Relaxed structures: Tc3Zr on amorphous ZrO2

The learned potential PET-MAD made the oxide and the electrode by melting and quenching. DFT then relaxed the atoms toward forces of 0.1 eV/Å.

A periodic stack of oxide and electrode (O84Tc55Zr60), relaxed in r2SCAN:
199
Lattice="10.5 0 0 0 10.5 0 0 0 25.7927" pbc="T T T"
Zr 1.28 6.313 0.11
Zr 9.609 9.655 0.623
Zr 10.22 2.708 0.704
O 8.321 7.929 0.745
Zr 6.984 1.366 1.036
O 5.435 2.987 0.988
O 0.564 4.63 1.011
O 0.435 0.744 1.121
O 0.457 7.999 1.083
O 5.27 8.547 1.289
O 3.549 0.891 1.377
O 8.185 3.149 1.372
O 4.966 5.91 1.63
Zr 6.889 4.749 1.708
O 7.962 10.134 1.81
O 2.834 3.355 1.853
O 2.246 6.314 2.074
Zr 7.144 8.251 2.329
O 2.692 9.052 2.281
Zr 1.897 0.407 2.559
Zr 4.023 7.457 2.634
O 7.731 6.253 2.773
O 6.048 1.187 2.913
O 0.176 2.776 2.859
Zr 1.461 4.452 3.018
Zr 4.357 2.511 3.054
Zr 1.038 7.809 3.146
O 5.852 4.046 3.36
O 0.332 9.708 3.406
O 0.069 6.009 3.542
O 5.619 7.77 3.786
O 2.868 1.365 4.002
O 3.251 4.268 4.122
O 8.576 0.86 4.221
O 8.179 8.358 4.213
O 2.763 7.516 4.332
O 8.478 4.338 4.457
Zr 9.632 2.594 4.707
Zr 8.875 6.331 4.687
Zr 6.629 0.904 4.902
O 5.076 2.299 5.101
O 0.894 3.821 5.172
Zr 6.417 4.131 5.225
O 5.113 9.981 5.167
O 0.29 7.913 5.314
Zr 9.57 9.726 5.252
O 6.849 6.144 5.637
O 0.202 0.883 5.661
Zr 6.225 8.268 5.728
O 7.573 2.525 5.849
Zr 2.789 3.881 6.024
Zr 2.317 7.601 6.3
O 7.529 9.929 6.3
Zr 3.876 0.425 6.475
O 5.032 4.388 6.778
O 4.654 7.498 6.829
O 2.614 5.699 6.858
O 3.208 2.246 7.233
Tc 0.057 3.902 7.189
Tc 10.155 7.495 7.311
O 2.745 9.357 7.33
Tc 10.469 1.533 7.538
Zr 6.237 5.98 7.844
Zr 8.081 2.572 7.894
Zr 8.186 9.057 8.279
Tc 5.83 0.338 8.357
Tc 9.173 5.609 8.408
Zr 4.933 3.088 8.477
Zr 1.78 5.56 8.825
Zr 4.421 8.391 8.774
Zr 1.069 9.14 8.985
Zr 2.058 1.872 9.138
Tc 9.765 1.079 9.829
Tc 10.161 3.77 9.854
Tc 7.299 4.192 9.873
Tc 7.278 1.287 10.134
Tc 7.218 7.024 10.241
Tc 9.972 7.208 10.205
Tc 4.513 0.717 10.289
Tc 4.837 5.562 10.288
Tc 3 3.588 10.693
Tc 6.112 9.228 10.724
Tc 2.767 7.083 10.808
Tc 2.757 9.582 11.114
Tc 8.846 9.579 11.108
Tc 5.555 2.979 11.34
Tc 9.089 5.336 11.561
Tc 0.74 0.276 11.713
Tc 1.169 5.412 11.706
Tc 0.76 2.878 11.806
Tc 5.094 7.482 12.124
Zr 8.516 2.592 12.243
Tc 6.611 5.208 12.163
Tc 0.484 8.169 12.277
Tc 3.816 4.924 12.683
Zr 6.493 0.305 12.772
Zr 3.342 1.731 12.954
Zr 7.908 7.678 13.012
Tc 4.077 9.565 13.159
Tc 9.312 10.081 13.465
Tc 5.928 3.146 13.774
Tc 0.355 1.618 13.914
Tc 1.796 4.164 13.988
Tc 10.297 5.787 14.015
Zr 2.675 7.101 14.074
Tc 8.141 4.717 14.335
Tc 5.671 5.85 14.411
Tc 1.508 9.874 14.444
Tc 5.515 8.437 14.81
Tc 8.116 1.805 14.854
Tc 9.999 7.996 14.984
Tc 5.431 1.088 15.252
Tc 4.021 3.996 15.324
Tc 7.608 9.772 15.364
Tc 2.346 2.017 15.467
Tc 10.075 3.329 15.591
Tc 3.575 9.849 15.763
Tc 7.403 7.026 15.963
Tc 10.075 0.191 16.116
Tc 1.603 5.326 16.259
Zr 6.619 3.659 16.545
Zr 9.342 5.717 16.933
Zr 4.453 6.465 16.976
Zr 1.328 8.138 17.009
Tc 8.657 9.028 17.319
Tc 4.517 1.343 17.37
Tc 5.79 8.844 17.44
Tc 9.157 1.855 17.49
Zr 1.613 0.827 17.731
Tc 3.177 3.407 17.731
Tc 0.749 3.54 17.87
Tc 3.607 9.107 18.205
O 7.024 3.707 18.547
O 5.181 5.824 18.88
O 8.915 5.746 18.996
O 0.507 7.758 18.969
O 7.328 8.935 18.981
O 5.763 1.085 19.11
Zr 7.054 6.819 19.159
O 8.562 1.801 19.532
O 3.633 2.584 19.715
Zr 5.345 3.776 19.742
Zr 0.636 5.849 19.708
O 1.579 0.823 19.933
O 0.184 3.738 19.909
Zr 8.602 3.827 20.001
Zr 7.453 0.243 20.125
Zr 0.926 9.356 20.103
Zr 4.052 0.46 20.171
Zr 3.973 6.977 20.267
O 3.139 8.996 20.314
O 9.457 9.717 20.497
Zr 1.838 2.75 20.62
O 6.996 4.941 20.732
O 2.253 6.024 20.842
O 5.899 7.525 20.783
O 4.464 4.929 21.284
O 10.047 5.874 21.397
O 5.659 10.321 21.45
O 5.818 2.607 21.45
O 3.125 1.318 22.034
O 8.846 3.383 22.062
O 0.949 8.953 22.152
O 7.976 0.516 22.256
O 3.877 7.427 22.402
O 1.587 3.734 22.48
Zr 5.771 8.487 22.591
Zr 9.428 9.565 22.564
Zr 6.346 4.377 22.671
O 7.867 8.242 22.677
Zr 3.197 5.146 22.917
O 10.437 0.9 23.137
Zr 5.118 1.446 23.116
Zr 9.977 4.966 23.138
O 7.974 5.5 23.352
O 4.264 3.413 23.524
Zr 2.467 8.413 23.474
Zr 8.662 1.996 23.589
O 5.217 5.727 23.632
O 4.349 9.708 23.569
O 1.694 6.484 23.722
Zr 1.829 1.342 23.753
O 6.731 2.613 23.877
O 9.499 8.987 24.538
O 9.753 3.405 24.562
Zr 8.125 7.192 24.621
O 6.139 7.989 24.551
O 2.004 10.048 24.648
O 3.786 1.372 24.682
O 9.972 6.218 24.805
O 1.613 2.575 25.288
O 3.218 5.139 25.26
O 3.292 7.874 25.39
O 5.945 0.362 25.476
Zr 4.975 6.557 25.483
O 8.768 1.125 25.566
Zr 3.59 3.14 25.769
O 6.93 5.779 25.785
Zr 4.127 9.971 25.765

A periodic stack of oxide and electrode (O84Tc55Zr60), relaxed in r2SCAN:
199
Lattice="10.5 0 0 0 10.5 0 0 0 26.1385" pbc="T T T"
O 5.666 9.969 0.21
O 2.992 1.337 0.395
Zr 6.76 5.521 0.408
Zr 1.827 3.098 0.551
Zr 9.169 3.389 0.693
Zr 7.11 0.898 0.761
O 0.394 4.642 1.035
O 2.806 6.362 1.285
Zr 9.049 8.798 1.278
O 0.104 2.096 1.445
Zr 1.806 8.33 1.477
O 10.433 7.082 1.593
O 7.642 2.749 1.835
O 8.439 5.081 1.92
O 3.135 3.381 2.089
O 0.284 9.639 2.085
O 3.345 9.714 2.079
O 8.313 0.136 2.179
O 5.725 4.979 2.213
O 5.674 1.31 2.304
Zr 3.654 1.272 2.443
O 7.92 7.805 2.559
Zr 3.653 5.296 2.926
Zr 10.323 5.583 2.954
Zr 10.349 0.812 3.079
O 1.81 1.324 3.383
Zr 7.15 4.169 3.411
O 2.121 7.964 3.49
O 5.957 9.468 3.488
O 4.603 6.91 3.761
O 1.638 5.267 3.861
Zr 4.019 8.895 3.99
Zr 6.82 0.795 4.098
O 8.803 1.769 4.115
O 9.146 4.433 4.317
Zr 7.176 8.091 4.339
O 4.054 0.533 4.357
O 9.995 6.991 4.425
O 6.448 2.799 4.744
O 4.059 4.492 4.777
O 7.012 5.921 4.849
O 8.159 9.816 4.774
O 0.309 0.011 4.991
Zr 1.411 7.344 5.298
Zr 2.22 0.742 5.416
O 0.911 2.736 5.488
Zr 9.467 2.802 5.702
O 5.445 8.242 5.667
O 2.803 9.183 5.744
Zr 2.297 4.24 5.932
Zr 5 6.158 5.936
Zr 8.906 5.918 5.971
O 2.931 6.347 6.058
O 6.204 0.605 6.176
O 3.334 2.352 6.229
O 0.439 5.445 6.434
O 8.288 7.858 6.373
Zr 9.48 9.677 6.376
O 0.508 8.383 6.765
O 9.106 1.238 6.922
Zr 5.332 2.414 6.855
O 8.477 4.11 6.923
O 5.605 4.463 7.122
Zr 5.142 9.486 7.358
Tc 7.362 0.507 8.077
Tc 2.753 1.586 8.126
Zr 1.939 9.166 8.229
Tc 3.768 4.785 8.509
Zr 8.026 7.694 8.506
Zr 7.182 4.625 8.555
Zr 0.245 5.272 8.607
Zr 10.148 1.434 8.84
Tc 4.907 7.067 8.775
Tc 9.292 9.711 9.487
Tc 1.75 3.121 9.592
Tc 2.354 6.477 9.64
Tc 6.674 2.206 9.73
Tc 4.285 0.709 9.772
Tc 6.391 9.774 9.932
Tc 4.459 3.372 10.332
Tc 0.224 7.747 10.329
Tc 3.975 8.722 10.296
Tc 1.679 0.136 10.439
Tc 9.373 3.442 10.564
Tc 6.57 6.815 10.572
Tc 8.889 5.769 10.893
Tc 8.377 8.258 11.497
Zr 8.092 0.759 11.579
Tc 6.907 3.975 11.553
Zr 1.331 4.994 11.701
Zr 4.448 5.983 11.69
Tc 0.36 1.955 11.901
Tc 2.824 2.283 11.936
Tc 2.216 8.027 11.888
Tc 5.396 1.536 12.194
Tc 0.088 9.745 12.287
Tc 3.503 10.371 12.443
Zr 5.822 8.802 12.606
Tc 10.074 6.946 12.86
Tc 9.294 3.842 13.119
Tc 4.369 3.928 13.226
Zr 7.438 6.044 13.665
Tc 9.317 1.044 13.915
Tc 7.04 2.96 13.921
Tc 2.447 6.536 13.855
Tc 1.64 0.545 13.968
Tc 1.606 3.336 14.001
Tc 8.636 8.994 14.049
Tc 6.695 0.413 14.177
Tc 0.89 8.542 14.39
Tc 3.584 8.815 14.555
Tc 0.256 5.445 14.705
Tc 4.906 6.562 14.75
Zr 4.179 1.813 14.877
Tc 6.577 8.413 15.394
Tc 10.075 2.697 15.464
Tc 5.666 4.359 15.546
Tc 2.967 4.725 15.616
Tc 9.369 7.109 15.88
Tc 10.316 10.343 15.972
Tc 8.271 4.457 16.065
Tc 2.43 10.059 16.322
Tc 8.08 1.32 16.377
Tc 1.842 1.97 16.358
Tc 5.871 0.196 16.522
Zr 1.462 7.686 17.075
Tc 4.569 8.447 17.198
Tc 3.809 6.212 17.325
Zr 6.815 6.418 17.272
Zr 8.213 9.161 17.282
Zr 0.446 4.547 17.375
Tc 3.164 3.508 17.704
Zr 5.874 2.853 17.764
Tc 3.959 0.689 17.93
Tc 8.755 3.06 18.01
Zr 0.096 1.181 18.324
O 7.689 7.757 18.867
O 4.133 9.404 19.044
O 0.364 5.37 19.335
O 1.227 7.839 19.384
Zr 9.675 7.152 19.476
O 5.693 3.282 19.755
O 2.812 3.823 19.831
Zr 2.433 5.81 19.752
Zr 5.947 8.69 19.833
O 8.449 3.167 20.003
Zr 3.909 2.188 20.206
O 10.226 0.619 20.304
Zr 2.62 9.04 20.477
O 7.074 10.137 20.668
O 2.635 0.64 20.881
Zr 10.048 4.129 20.907
O 8.892 5.873 20.904
O 3.456 7.137 20.901
O 9.235 8.368 21.089
O 6.32 7.213 21.192
Zr 6.919 2.961 21.382
O 4.648 9.236 21.548
O 5.299 1.589 21.596
Zr 8.966 10.297 21.571
O 1.221 5.226 21.818
O 1.288 9.255 22.066
O 0.467 2.784 22.298
Zr 8.174 7.111 22.437
Zr 1.554 0.961 22.54
O 7.724 1.358 22.542
O 8.652 3.825 22.526
Zr 4.786 7.23 22.609
Zr 5.917 10.498 22.636
O 5.938 4.013 22.701
O 2.921 2.664 23.05
O 10.098 0.523 23.208
O 7.579 9.185 23.171
Zr 1.714 4.267 23.462
O 3.923 5.389 23.546
O 3.006 7.625 23.584
Zr 9.272 2.354 23.723
O 6.607 6.832 23.716
O 9.76 7.195 23.72
Zr 1.266 8.433 23.985
O 5.064 9.065 23.993
Zr 4.749 3.369 24.084
O 2.207 10.426 24.155
O 5.067 1.223 24.29
O 1.35 6.089 24.776
O 0.403 3.165 24.902
Zr 6.736 8.503 25.113
O 2.984 4.121 25.383
Zr 3.406 6.372 25.4
Zr 3.884 10.318 25.41
O 8.285 2.024 25.515
O 8.621 4.84 25.47
O 5.819 4.071 25.629
Zr 10.035 6.337 25.694
O 0.263 8.446 25.832
O 2.869 8.478 25.845
O 8.114 9.823 25.906
O 5.366 6.922 25.995
O 8.106 7.255 26.123

A periodic stack of oxide and electrode (O84Tc55Zr60), relaxed in r2SCAN:
199
Lattice="10.5 0 0 0 10.5 0 0 0 26.011" pbc="T T T"
Zr 7.554 2.156 0.195
O 9.394 3.19 0.208
Zr 4.107 3.77 0.172
Zr 7.46 9.122 0.265
O 1.531 8.008 0.416
O 5.453 2.068 0.458
O 5.688 4.947 0.536
O 0.732 0.526 0.841
O 2.814 5.222 0.875
O 8.435 0.493 0.956
O 9.482 8.725 0.955
O 5.914 10.165 1.165
O 8.196 5.677 1.336
O 3.281 10.124 1.265
O 1.129 3.062 1.663
O 0.262 5.593 1.696
Zr 5.912 6.56 1.739
O 4.463 7.895 1.874
Zr 2.467 1.429 2.12
O 7.447 3.016 2.123
O 3.789 3.242 2.283
Zr 9.463 3.875 2.271
O 7.271 8.144 2.263
Zr 2.276 8.508 2.26
Zr 9.855 10.434 2.434
Zr 9.077 7.079 2.659
Zr 2.109 4.669 2.824
Zr 5.242 9.559 3.005
Zr 5.676 2.374 3.091
O 9.791 1.867 3.153
O 2.361 6.683 3.15
O 0.187 8.34 3.169
O 1.513 10.396 3.162
O 4.148 0.822 3.326
O 8.732 5.276 3.59
O 6.595 0.64 3.744
O 5.838 6.066 3.679
O 0.38 4.202 4.003
O 3.488 8.882 4.074
O 8.954 9.928 4.19
O 2.192 2.182 4.306
O 5.359 3.228 4.749
O 2.939 4.849 4.758
O 6.085 8.803 4.801
O 8.577 7.355 4.863
Zr 0.223 2.386 4.952
Zr 2.592 0.057 5.081
Zr 2.708 6.929 5.205
O 0.613 6.663 5.339
Zr 6.296 6.849 5.404
Zr 10.272 8.677 5.413
Zr 7.373 10.222 5.41
Zr 9.413 5.378 5.527
O 0.485 0.357 5.578
O 8.99 3.268 5.686
Zr 3.605 3.283 5.901
O 1.845 8.783 5.885
O 3.752 1.25 6.218
O 7.311 5.275 6.253
O 4.443 6.769 6.344
O 6.848 1.249 6.583
O 1.027 2.486 6.936
Zr 7.293 3.266 6.93
O 8.918 9.704 6.857
O 5.148 3.27 7.31
Tc 0.636 6.578 7.477
Zr 10.406 0.735 7.662
Zr 5.13 1.115 7.809
Tc 1.758 8.824 8.089
Tc 4.327 8.958 8.142
Tc 7.175 6.089 8.276
Zr 3.609 6.332 8.433
Zr 8.867 8.22 8.454
Zr 1.296 3.778 8.552
Tc 9.472 5.371 8.703
Tc 3.962 3.676 9.012
Tc 8.574 3.154 9.261
Zr 2.532 0.714 9.534
Tc 5.982 7.641 9.759
Zr 7.835 0.399 10.004
Tc 0.78 6.994 10.006
Tc 5.781 4.718 10.108
Tc 0.36 9.716 10.068
Tc 5.202 10.068 10.144
Tc 10.302 1.626 10.423
Tc 2.986 8.391 10.565
Tc 5.782 2.244 10.668
Zr 8.121 6.052 11.019
Tc 10.47 4.475 11.069
Tc 2.558 5.623 11.185
Tc 1.934 2.876 11.388
Tc 8.009 2.905 11.623
Tc 9.351 8.587 11.626
Tc 5.105 6.521 11.791
Tc 3.701 1.084 11.887
Tc 6.875 8.775 11.96
Tc 4.15 3.678 12.059
Tc 0.275 6.82 12.532
Tc 6.331 0.86 12.61
Tc 4.518 9.153 12.588
Tc 8.844 0.342 12.66
Zr 1.384 10.044 12.7
Tc 10.292 2.45 12.827
Tc 2.815 7.275 13.027
Zr 6.398 4.523 13.293
Tc 9.181 4.759 13.332
Tc 1.327 4.737 13.456
Tc 8.045 7.095 13.647
Tc 4.088 0.509 14.293
Tc 7.81 2.444 14.321
Zr 2.318 2.412 14.417
Tc 5.675 7.347 14.369
Zr 3.788 5.224 14.532
Tc 9.693 8.735 14.568
Tc 9.912 0.874 14.907
Zr 6.882 9.967 14.981
Tc 1.426 7.585 15.078
Tc 5.365 2.459 15.235
Tc 3.671 8.665 15.15
Tc 9.93 6.084 15.311
Tc 10.053 3.361 15.379
Tc 1.536 10.285 15.58
Tc 8.015 4.717 16.245
Tc 7.711 7.343 16.189
Tc 1.556 4.62 16.256
Tc 5.622 5.396 16.594
Tc 4.062 3.564 16.981
Tc 5.146 8.102 16.977
Tc 9.299 10.066 17.045
Zr 4.324 0.436 17.092
Zr 7.913 1.89 17.218
Zr 0.827 1.82 17.389
Zr 2.969 6.403 17.423
Zr 10.222 7.644 17.545
Tc 2.179 8.95 17.467
Tc 10.117 4.663 17.701
Tc 7.143 9.379 17.844
Tc 6.652 6.396 18.561
O 4.628 3.087 18.971
O 4.328 0.428 19.12
O 7.424 2.397 19.247
O 0.668 1.647 19.415
O 2.852 5.954 19.405
O 2.331 9.266 19.471
Zr 4.381 8.842 19.59
O 10.224 7.946 19.657
Zr 4.55 4.91 19.756
Zr 7.992 4.308 19.889
O 10.066 4.416 19.852
O 6.471 9.737 19.914
Zr 0.546 10.039 19.91
Zr 5.835 1.378 20.059
O 5.356 7.076 20.247
Zr 8.2 8.432 20.255
Zr 0.93 6.224 20.377
O 7.801 6.391 20.473
Zr 0.74 2.683 21.178
O 9.434 9.864 21.334
O 1.665 4.525 21.397
O 1.478 0.604 21.487
O 2.141 7.498 21.498
O 4.593 2.137 21.57
O 6.735 4.041 21.58
O 4.172 9.764 21.709
O 6.907 0.905 21.941
O 4.364 5.187 21.875
O 10.121 6.534 21.919
Zr 6.158 6.312 22.028
O 9.546 2.359 22.088
O 7.413 8.361 22.24
Zr 3.183 0.926 22.58
Zr 8.977 0.652 22.929
O 2.048 2.588 22.92
Zr 5.874 9.573 22.861
O 4.935 7.674 23.036
Zr 6.139 2.621 23.135
Zr 2.83 4.536 23.1
Zr 2.809 8.063 23.189
Zr 9.27 7.412 23.355
O 7.605 6.122 23.473
O 4.92 1.052 23.809
O 0.715 8.294 23.862
O 4.4 3.691 24.143
O 2.6 6.297 24.182
O 2.961 9.963 24.195
O 7.598 1.307 24.278
O 0.042 0.87 24.357
O 8.844 9.289 24.453
O 7.085 3.662 24.693
O 5.93 9.512 24.835
O 1.398 4.152 24.871
O 9.71 6.209 25.014
Zr 7.712 5.447 25.395
Zr 0.233 9.497 25.407
Zr 0.769 2.382 25.611
Zr 4.482 0.255 25.73
Zr 1.152 6.025 25.83
O 6.817 7.241 25.86
O 2.869 1.938 26.003

A periodic stack of oxide and electrode (O84Tc55Zr60), relaxed in r2SCAN:
199
Lattice="10.5 0 0 0 10.5 0 0 0 25.5599" pbc="T T T"
Zr 0.004 6.802 0.012
Zr 6.951 8.316 0.034
Zr 7.373 4.946 0.078
O 7.806 10.166 0.179
Zr 6.644 1.519 0.323
O 8.398 2.695 0.252
Zr 3.858 5.564 0.321
O 1.814 5.763 0.566
O 10.144 0.959 1.116
O 8.038 6.881 1.058
O 3.587 7.518 1.093
O 0.292 3.464 1.352
O 10.156 8.75 1.396
O 2.303 9.992 1.463
O 4.989 1.134 1.637
O 3.191 3.926 1.583
O 5.294 5.769 1.932
O 5.925 8.68 1.882
O 7.743 4.276 2.02
O 10.414 6.255 2.055
O 7.41 1.413 2.315
Zr 9.056 2.656 2.347
Zr 1.361 4.883 2.449
Zr 0.668 10.343 2.524
Zr 3.701 2.311 2.715
Zr 4.444 7.5 2.894
Zr 9.213 7.598 3.064
Zr 6.214 10.382 3.09
O 1.968 1.359 3.327
Zr 6.474 4.985 3.383
O 8.005 9.331 3.355
O 2.809 6.275 3.477
O 9.919 1.21 3.82
O 4.941 3.662 3.832
O 10.094 3.873 3.772
O 7.864 6.309 4.018
O 4.534 9.208 3.97
O 0.016 9.029 4.088
O 4.698 1.218 4.229
O 2.273 3.805 4.221
O 7.49 3.635 4.687
O 5.221 6.418 4.673
O 10.234 6.507 4.755
Zr 0.784 2.431 4.903
O 7.053 0.68 4.969
Zr 3.569 5.12 5.137
Zr 8.859 10.292 5.087
Zr 8.963 5.007 5.415
Zr 5.968 2.425 5.469
Zr 3.807 10.345 5.545
Zr 0.927 7.637 5.924
O 8.05 8.531 5.866
O 2.118 9.283 5.92
O 2.207 1.389 6.083
O 0.048 3.909 6.319
Zr 6.383 7.497 6.311
O 4.826 3.971 6.351
O 2.299 6.122 6.367
O 7.306 5.583 6.619
O 5.151 9.174 6.576
O 4.76 1.21 6.805
Zr 1.068 0.04 7.365
Tc 9.179 8.831 7.538
Tc 9.669 2.39 7.592
Tc 3.034 2.148 7.996
Zr 5.857 4.597 8.069
Zr 0.465 4.908 8.175
Tc 3.138 6.276 8.336
Zr 5.51 10.394 8.285
Tc 8.209 6.432 8.385
Tc 8.8 0.378 8.741
Tc 7.35 2.335 8.66
Tc 0.285 7.566 8.745
Tc 5.344 7.297 8.961
Tc 0.856 2.115 9.321
Tc 2.768 8.474 9.398
Tc 2.802 4.156 9.467
Tc 3.028 0.365 9.826
Tc 8.772 4.066 9.751
Tc 4.59 2.3 10.04
Zr 7.801 8.735 10.076
Zr 0.358 9.786 10.337
Tc 6.968 5.92 10.516
Tc 6.672 0.625 10.835
Tc 6.442 3.549 10.866
Tc 9.442 6.436 10.872
Tc 5.068 9.252 10.941
Zr 1.51 6.494 11.034
Tc 0.421 3.968 11.133
Zr 4.316 6.471 11.342
Zr 9.1 1.736 11.376
Tc 3.254 3.518 11.818
Tc 1.716 1.482 11.899
Tc 2.459 9.203 12.034
Tc 4.147 0.802 12.349
Tc 9.811 8.352 12.364
Zr 8.376 4.412 12.837
Zr 7.006 7.395 12.799
Tc 6.104 2.263 12.903
Tc 5.511 4.814 13.026
Tc 7.517 10.206 13.065
Tc 2.406 5.273 13.292
Tc 4.52 8.901 13.466
Tc 10.218 5.994 13.713
Zr 10.463 0.091 13.797
Zr 0.5 3.096 13.854
Zr 1.611 7.806 14.317
Tc 8.198 1.955 14.396
Tc 2.642 0.181 14.497
Zr 3.687 3.105 14.588
Tc 9.108 8.298 14.762
Zr 4.495 6.405 14.913
Zr 5.521 0.746 15.06
Tc 6.501 3.913 15.229
Tc 7.833 6.169 15.226
Tc 6.406 8.554 15.22
Tc 9.254 4.112 15.848
Tc 1.626 5.083 15.825
Tc 8.237 10.481 15.981
Tc 3.667 8.874 16.121
Tc 1.619 1.863 16.184
Tc 9.82 1.836 16.692
Tc 10.075 6.448 16.716
Zr 0.422 9.463 16.802
Tc 4.844 2.381 17.095
Tc 4.632 4.889 17.107
Tc 2.558 6.981 17.105
Tc 7.965 8.05 17.139
Tc 7.184 2.194 17.186
Tc 5.803 9.884 17.307
Tc 3.227 0.597 17.358
Tc 7.22 5.199 17.42
Tc 5.615 7.155 17.525
Tc 2.506 3.716 17.601
O 10.232 2.525 18.758
O 10.399 6.18 18.943
O 0.268 9.491 18.863
O 7.391 1.874 19.226
O 2.497 7.291 19.214
O 2.672 0.384 19.268
O 8.055 5.104 19.348
O 5.559 10.14 19.39
Zr 7.549 10.337 19.439
O 5.081 7.467 19.461
Zr 0.501 0.886 19.643
O 2.105 4.102 19.566
Zr 10.159 4.319 19.669
Zr 3.842 5.692 19.809
Zr 6.709 3.575 19.923
O 4.672 3.748 19.927
Zr 0.601 7.829 19.888
Zr 7.069 6.8 20.035
Zr 3.851 9.182 20.044
Zr 3.406 2.184 20.249
O 8.242 8.451 20.215
O 9.293 0.597 20.643
O 2.03 8.978 21.042
O 8.583 3.513 21.098
O 1.498 1.704 21.221
O 5.626 5.775 21.226
O 4.046 0.603 21.472
O 0.307 4.722 21.568
O 6.284 2.558 21.7
O 2.95 6.299 21.725
O 7.029 10.297 21.68
O 8.166 6.482 21.902
O 10.449 8.001 21.862
O 4.64 8.516 21.882
O 3.416 3.156 22.146
Zr 8.186 1.573 22.21
Zr 8.497 8.656 22.386
Zr 2.03 4.727 22.727
Zr 8.969 4.835 22.753
Zr 1.912 8.011 22.851
Zr 5.124 6.794 23.027
Zr 5.295 10.26 22.98
Zr 2.391 1.381 23.127
O 9.116 10.396 23.271
O 9.39 2.775 23.364
Zr 5.313 3.197 23.397
O 6.63 8.331 23.399
O 7.081 4.481 23.548
O 2.887 9.864 23.517
O 0.999 6.196 23.676
O 6.717 1.367 23.819
O 4.078 4.911 23.878
O 4.221 1.547 24.012
O 1.615 3.23 24.064
O 3.506 7.394 24.142
O 0.802 0.839 24.399
O 9.015 8.066 24.469
O 9.318 5.173 24.828
O 1.089 8.539 24.792
O 5.9 6.43 25.021
O 5.144 9.64 25.001
Zr 10.454 2.579 25.091
Zr 9.875 9.911 25.131
O 5.797 3.456 25.535
Zr 3.208 9.143 25.477
